Relaxed crystal structures

Rb3Tl3Bi2 (Cmcm), relaxed in r2SCAN+rVV10:
{"group": "Cmcm", "cell": {"a": 5.247, "b": 13.384, "c": 18.043}, "sites": [["Rb", "4c", 0, 0.1381, 0.25], ["Rb", "8f", 0, 0.432, 0.1023], ["Tl", "4c", 0, 0.8617, 0.25], ["Tl", "8f", 0, 0.1382, 0.0304], ["Bi", "8f", 0, 0.2804, 0.6147]]}

CsTl3Bi2 (C2/m), relaxed in r2SCAN+rVV10:
{"group": "C2/m", "cell": {"a": 19.227, "b": 5.607, "c": 8.31, "beta": 104.79}, "sites": [["Cs", "4i", 0.1293, 0, 0.165], ["Tl", "4i", 0.0487, 0, 0.6729], ["Tl", "4i", 0.3181, 0, 0.1014], ["Tl", "4i", 0.3452, 0, 0.5127], ["Bi", "4i", 0.2132, 0, 0.7118], ["Bi", "4i", 0.4912, 0, 0.1808]]}

NaTlBi (C2/m), relaxed in r2SCAN+rVV10:
{"group": "C2/m", "cell": {"a": 11.114, "b": 5.416, "c": 7.094, "beta": 123.62}, "sites": [["Na", "4i", 0.1817, 0, 0.2716], ["Tl", "4i", 0.1603, 0, 0.7433], ["Bi", "4i", 0.4889, 0, 0.2124]]}

NaTlBi (Pnma), relaxed in r2SCAN+rVV10:
{"group": "Pnma", "cell": {"a": 7.301, "b": 4.98, "c": 9.739}, "sites": [["Na", "4c", 0.0509, 0.25, 0.7326], ["Tl", "4c", 0.1521, 0.25, 0.0852], ["Bi", "4c", 0.7046, 0.25, 0.084]]}

Tl7Bi (I4/mmm), relaxed in r2SCAN+rVV10:
{"group": "I4/mmm", "cell": {"a": 5.144, "c": 17.874}, "sites": [["Tl", "2a", 0, 0, 0], ["Tl", "4e", 0, 0, 0.2459], ["Tl", "8g", 0, 0.5, 0.125], ["Bi", "2b", 0, 0, 0.5]]}

CsTl4Bi2 (Cmmm), relaxed in r2SCAN+rVV10:
{"group": "Cmmm", "cell": {"a": 5.746, "b": 17.24, "c": 5.107}, "sites": [["Cs", "2a", 0, 0, 0], ["Tl", "4i", 0, 0.2992, 0], ["Tl", "4j", 0, 0.1848, 0.5], ["Bi", "4j", 0, 0.4089, 0.5]]}

CsTl4Bi2 (P42/mnm), relaxed in r2SCAN+rVV10:
{"group": "P4_2/mnm", "cell": {"a": 9.64, "c": 5.352}, "sites": [["Cs", "2b", 0, 0, 0.5], ["Tl", "8i", 0.0954, 0.3537, 0], ["Bi", "4g", 0.2171, 0.7829, 0]]}

CsTl4Bi2 (Pnnm), relaxed in r2SCAN+rVV10:
{"group": "Pnnm", "cell": {"a": 10.037, "b": 9.312, "c": 5.355}, "sites": [["Cs", "2b", 0, 0, 0.5], ["Tl", "4g", 0.1129, 0.3507, 0], ["Tl", "4g", 0.3529, 0.0732, 0], ["Bi", "4g", 0.1995, 0.7613, 0]]}

K3Tl3Bi2 (Cmcm), relaxed in r2SCAN+rVV10:
{"group": "Cmcm", "cell": {"a": 5.145, "b": 12.782, "c": 17.915}, "sites": [["K", "4c", 0, 0.1437, 0.25], ["K", "8f", 0, 0.4276, 0.1045], ["Tl", "4c", 0, 0.8689, 0.25], ["Tl", "8f", 0, 0.1334, 0.0286], ["Bi", "8f", 0, 0.2852, 0.617]]}

CsTl3Bi2 (P6/mmm), relaxed in r2SCAN+rVV10:
{"group": "P6/mmm", "cell": {"a": 6.779, "c": 5.467}, "sites": [["Cs", "1a", 0, 0, 0], ["Tl", "3g", 0.5, 0, 0.5], ["Bi", "2c", "1/3", "2/3", 0]]}

CsTl3Bi2 (Cmmm), relaxed in r2SCAN+rVV10:
{"group": "Cmmm", "cell": {"a": 7.031, "b": 11.334, "c": 5.594}, "sites": [["Cs", "2a", 0, 0, 0], ["Tl", "2c", 0.5, 0, 0.5], ["Tl", "4f", 0.25, 0.25, 0.5], ["Bi", "4i", 0, 0.3577, 0]]}

CsTl3Bi2 (P-62m), relaxed in r2SCAN+rVV10:
{"group": "P-62m", "cell": {"a": 7.219, "c": 4.847}, "sites": [["Cs", "1a", 0, 0, 0], ["Tl", "3g", 0.4103, 0, 0.5], ["Bi", "2c", "1/3", "2/3", 0]]}
